Relaxed surfaces of Sn3Ga16Zn5As23Sb (P1)

Miller indices refer to the conventional cell with roughly a = 8.1 Å, b = 5.7 Å, c = 24.3 Å, alpha = 90.0°, beta = 90.1°, gamma = 90.0°. A slab's termination, or an adsorbate's site, needn't be the most stable one. Unless it was free, the lattice is the bulk crystal's, which may come from another functional.

A (001) slab (23 As, 16 Ga, 1 Sb, 3 Sn and 5 Zn atoms), relaxed in r2SCAN with the first 25 atoms held:
48
Lattice="5.7257 0 0 -0.0023 8.1127 0 0 0 36.6977" pbc="T T F"
Ga 2.796 2.054 13.034
As 1.422 4.118 13.097
Ga 2.884 6.124 13.097
As 1.433 8.112 13.093
Ga 0.057 4.174 15.135
As 4.292 6.126 15.144
Ga 0.1 8.058 15.142
Sb 4.285 2.048 15.182
As 1.523 4.097 17.112
As 1.417 0.002 17.211
Ga 2.885 6.153 17.185
Zn 2.77 2.009 17.277
Ga 0.002 0.009 19.217
As 4.204 1.954 19.245
Sn 5.715 4.083 19.227
As 4.2 6.196 19.266
As 1.484 8.109 21.196
Ga 2.856 2.037 21.308
Zn 2.844 6.093 21.292
As 1.48 4.079 21.374
Sn 5.722 0 23.341
Ga 5.713 4.057 23.341
As 4.199 5.998 23.32
As 4.203 2.114 23.369
As 1.483 4.031 25.3
As 4.201 2.061 6.938
As 4.186 6.131 6.952
Ga 5.382 0.037 7.629
Ga 5.341 4.099 7.598
Ga 2.894 2.066 9.032
Ga 2.892 6.126 9.06
As 1.493 0.042 9.185
As 1.46 4.093 9.167
Zn 5.705 0.036 11.122
As 4.282 2.046 11.096
Ga 5.655 4.099 11.129
As 4.292 6.14 11.108
Zn 2.846 2.011 25.391
Ga 2.863 6.072 25.389
As 1.476 8.108 25.484
As 4.258 1.911 27.376
As 4.219 6.165 27.442
Sn 0.026 4.05 27.513
Ga 0.052 8.08 27.547
Ga 2.463 1.961 29.016
Zn 2.445 6.071 29.081
As 1.362 4.002 29.74
As 1.264 8.095 29.655

A (100) slab (46 As, 32 Ga, 2 Sb, 6 Sn and 10 Zn atoms), relaxed in r2SCAN with the first 48 atoms held:
96
Lattice="5.7257 0 0 -0.0217 24.317 0 0 0 28.5902" pbc="T T F"
As 4.201 0.002 11.211
Zn 2.847 2.03 11.3
Ga 2.887 6.137 11.348
As 4.294 8.178 11.316
Ga 2.887 10.225 11.309
As 4.298 12.209 11.318
Ga 2.854 14.194 11.303
As 4.297 16.182 11.296
Zn 2.838 18.133 11.332
Ga 2.833 22.248 11.294
As 4.202 4.056 11.397
As 4.176 20.188 11.382
Ga 0.102 8.186 13.248
As 1.486 2.132 13.316
Ga 0.002 4.111 13.323
As 1.417 6.117 13.31
As 1.435 10.235 13.296
Zn 5.702 12.21 13.322
As 1.434 14.179 13.322
Ga -0.009 16.166 13.31
As 1.398 18.183 13.297
Ga -0.018 20.181 13.314
As 1.464 22.164 13.338
Sn 5.7 24.304 13.325
As 4.204 4.088 15.268
Zn 2.77 6.057 15.317
As 4.295 12.232 15.334
Ga 2.832 14.2 15.343
As 4.282 16.189 15.337
Ga 2.807 18.165 15.303
As 4.184 20.224 15.253
Zn 2.833 22.247 15.35
Ga 2.856 2.026 15.357
Sb 4.285 8.151 15.35
Ga 2.796 10.299 15.351
As 4.181 24.281 15.44
Ga 5.713 -0.002 17.382
As 1.48 1.965 17.398
Sn 5.715 4.112 17.397
As 1.523 6.227 17.405
As 1.422 10.242 17.415
Ga 5.651 12.221 17.392
As 1.418 14.195 17.378
Ga 5.677 16.174 17.379
As 1.497 18.098 17.392
Sn 5.695 20.208 17.377
As 1.461 22.356 17.361
Ga 0.057 8.204 17.476
Sb 4.358 8.129 6.918
As 4.363 3.943 6.955
As 4.313 20.182 6.951
As 4.421 24.268 7.04
As 4.412 12.24 7.082
As 4.399 16.183 7.073
Zn 3.16 5.893 7.615
Zn 3.224 22.251 7.612
Ga 3.242 1.911 7.7
Ga 3.166 10.285 7.724
Ga 3.189 18.178 7.702
Ga 3.202 14.213 7.763
Sn 5.682 4.073 9.203
Ga 5.662 8.162 9.217
Ga 5.627 12.19 9.246
Ga 5.625 16.164 9.221
Sn 5.646 20.236 9.188
As 1.453 22.356 9.249
Ga 5.618 24.275 9.161
As 1.434 1.915 9.316
As 1.482 6.223 9.305
As 1.366 14.182 9.324
As 1.418 18.098 9.332
As 1.364 10.19 9.352
As 4.174 0.051 19.331
As 4.267 8.178 19.425
As 4.252 12.207 19.402
As 4.212 16.249 19.35
Ga 2.829 22.282 19.435
Zn 2.749 2.057 19.52
As 4.176 4.066 19.532
Ga 2.849 6.158 19.512
Ga 2.817 10.204 19.513
Ga 2.83 14.212 19.462
As 4.156 20.213 19.506
Zn 2.723 18.19 19.559
Ga 0.33 16.327 20.923
Ga 0.376 4.138 21
Ga 0.404 8.138 20.978
Zn 0.369 12.076 20.983
Ga 0.355 20.215 20.986
Sn 0.364 0.043 21.05
As 1.383 14.232 21.425
As 1.585 6.121 21.643
As 1.576 10.117 21.623
As 1.642 22.208 21.645
As 1.494 18.258 21.721
As 1.583 2.164 21.76

A (012) slab (46 As, 32 Ga, 2 Sb, 6 Sn and 10 Zn atoms), relaxed in r2SCAN with the first 32 atoms held:
96
Lattice="8.1127 0 0 -0.0638 26.8692 0 0 0 23.5662" pbc="T T F"
Ga 1.989 16.364 10.553
Sn 4.019 23.162 10.647
Zn 2.02 3.1 10.685
Ga 6.077 3.089 10.679
Ga 4.033 9.826 10.664
Ga 8.076 9.807 10.698
Ga 6.06 16.383 10.66
Ga -0.055 23.148 10.653
As 5.999 0.642 11.017
As 2.115 0.685 11.04
As 8.069 7.383 11.113
As 1.978 13.977 11.087
As 6.074 13.987 11.094
As 4.033 20.595 11.136
As 8.05 20.73 11.081
As 4.051 7.427 11.244
Ga 4.035 13.415 12.322
Zn 1.944 20.214 12.334
Sn 0 0.013 12.402
Ga 4.057 0.017 12.395
Ga 1.961 6.805 12.398
Zn 6.103 6.811 12.434
Zn 8.077 13.394 12.367
Ga 6.088 20.082 12.4
As 1.917 4.356 12.768
As 6.158 4.383 12.771
As 4.026 10.993 12.833
As 8.083 10.992 12.849
As 6.061 17.637 12.805
Sb 1.983 17.675 12.814
As 8.045 24.307 12.838
As 4.014 24.471 12.91
Sb 1.973 19.828 7.111
As 6.204 6.525 7.308
As 8.069 13.154 7.326
As 3.904 26.713 7.323
Sn 7.393 2.23 7.366
As 1.921 6.464 7.384
As 4.033 13.186 7.355
As 6.059 19.894 7.368
As -0.017 26.661 7.388
Ga 4.707 2.027 7.681
Zn 1.927 22.21 7.818
Zn 8.05 15.383 7.892
Zn 6.119 8.722 7.981
Ga 4.064 15.369 8
Ga 1.95 8.62 8.136
Ga 6.125 22.058 8.072
Zn 5.973 26.523 8.698
Ga 1.936 13.01 8.814
Ga 4.001 19.685 8.816
Ga 1.966 26.521 8.795
Sn 4.141 6.147 8.912
Ga 6.113 12.938 8.86
Ga -0.02 19.601 8.876
Ga 8.019 6.106 8.981
As 1.875 23.995 9.31
As 6.149 24.042 9.291
As 4.021 3.597 9.414
As 0.013 3.699 9.441
As 1.999 10.54 9.441
As 6.049 10.517 9.431
As 4.057 17.202 9.42
As 8.045 17.153 9.382
Ga 8.006 3.69 14.206
Sn 4.089 3.779 14.16
Ga 1.922 10.454 14.19
Ga 6.119 10.573 14.167
Ga 7.961 17.217 14.243
Ga 2.017 23.781 14.223
Zn 6.015 23.941 14.2
Ga 4.158 17.167 14.267
As 5.982 21.496 14.419
As 6.062 8.155 14.521
As 8.041 14.783 14.453
As 3.918 1.232 14.554
As 2.015 7.906 14.648
As 4.035 14.548 14.572
As 1.981 21.284 14.553
As 8.056 1.192 14.789
Ga 1.848 13.639 15.314
Ga 7.941 20.413 15.272
Ga 5.897 0.142 15.428
Ga 4.192 6.98 15.408
Ga 7.952 6.96 15.378
Ga 6.179 13.604 15.374
Zn 2.002 0.058 15.506
Sn 4.135 20.733 16.204
As 1.254 11.54 16.349
As 7.372 4.853 16.376
As 6.825 11.518 16.377
As 4.891 18.1 16.426
As 7.385 18.303 16.368
As 2.699 24.854 16.371
As 5.24 24.926 16.376
As 4.855 4.904 16.48

A (10-1) slab (46 As, 32 Ga, 2 Sb, 6 Sn and 10 Zn atoms), relaxed in r2SCAN with the first 44 atoms held:
96
Lattice="5.7257 0 0 -0.0194 25.6134 0 0 0 29.678" pbc="T T F"
Ga 2.807 16.604 11.562
Sn 5.7 23.053 11.631
Ga 2.885 3.899 11.704
Ga 5.651 10.304 11.661
As 4.184 18.572 12.167
As 4.292 5.845 12.32
As 1.418 12.18 12.273
As 1.465 25.09 12.301
Ga -0.001 1.351 12.934
Ga 5.677 14.057 12.901
Zn 2.833 20.46 12.9
Ga 2.884 7.789 12.961
As 1.497 15.878 13.523
As 1.415 3.259 13.558
As 4.296 9.668 13.598
As 4.181 22.362 13.629
Ga 0.1 5.241 14.154
Ga 2.851 11.555 14.213
Sn 5.695 17.884 14.177
Ga 2.834 24.343 14.204
As 4.201 0.714 14.772
As 1.433 7.169 14.849
As 4.295 13.443 14.836
As 1.461 19.927 14.842
Zn 2.768 2.565 15.443
Zn 5.7 9.034 15.499
Zn 2.836 15.282 15.487
Ga 5.691 21.778 15.482
Sb 4.283 4.542 16.137
As 1.432 10.901 16.123
As 1.459 23.639 16.121
As 4.174 17.215 16.185
Ga 5.715 12.79 16.74
Sn 5.712 0.063 16.799
Ga 2.794 6.579 16.818
Ga 2.831 19.198 16.755
As 4.177 21.188 17.332
As 4.293 8.417 17.414
As 1.396 14.707 17.368
As 1.521 2.066 17.477
Ga 2.83 10.281 18.047
Ga 5.706 16.597 18.016
Zn 2.823 23.084 18.059
Ga 0.055 3.919 18.171
As 0.876 9.023 7.315
As 0.773 21.894 7.328
As 1.391 0.621 8.11
Sb 4.656 7.334 8.218
As 1.592 13.306 8.17
Zn 0.311 11.227 8.272
Zn 3.088 18.49 8.337
Ga 0.155 24.123 8.267
Zn 3.791 4.745 8.39
As 4.606 20.353 8.412
Sn 5.586 2.715 8.914
Ga 2.665 21.837 9.044
Ga 2.63 8.942 9.078
Ga 0.349 14.95 9.325
As 1.397 17.285 9.584
As 1.653 4.595 9.698
As 4.143 10.836 9.735
As 3.962 23.844 9.718
Zn 2.627 0.26 10.248
Ga 2.782 12.775 10.28
Ga 0.085 6.461 10.448
Ga 5.704 19.237 10.352
As 4.257 14.695 10.947
As 1.493 21.012 11.024
As 4.234 1.95 11.062
As 1.422 8.374 11.13
As 4.28 12.206 18.588
As 1.487 18.441 18.72
As 1.403 5.875 18.776
As 4.211 25.005 18.756
Ga 2.881 14.084 19.232
Ga 2.907 1.336 19.406
Ga 5.551 7.696 19.399
Sn 5.624 20.44 19.403
As 1.193 9.666 19.882
As 1.242 22.583 19.918
As 4.399 15.956 20.073
As 4.412 3.254 20.168
Ga 3.193 5.411 20.383
Zn 3.233 18.164 20.428
Ga 5.538 11.606 20.579
Ga 5.606 24.52 20.713
As 1.771 13.02 21.264
Ga 3.053 9.337 21.355
Ga 3.084 22.173 21.387
As 1.837 0.334 21.458
Ga 1.135 3.022 21.52
As 4.342 7.245 21.539
Sn 1.071 15.657 21.475
As 4.278 20.016 21.615
As 3.654 11.548 22.295
As 3.669 24.355 22.363
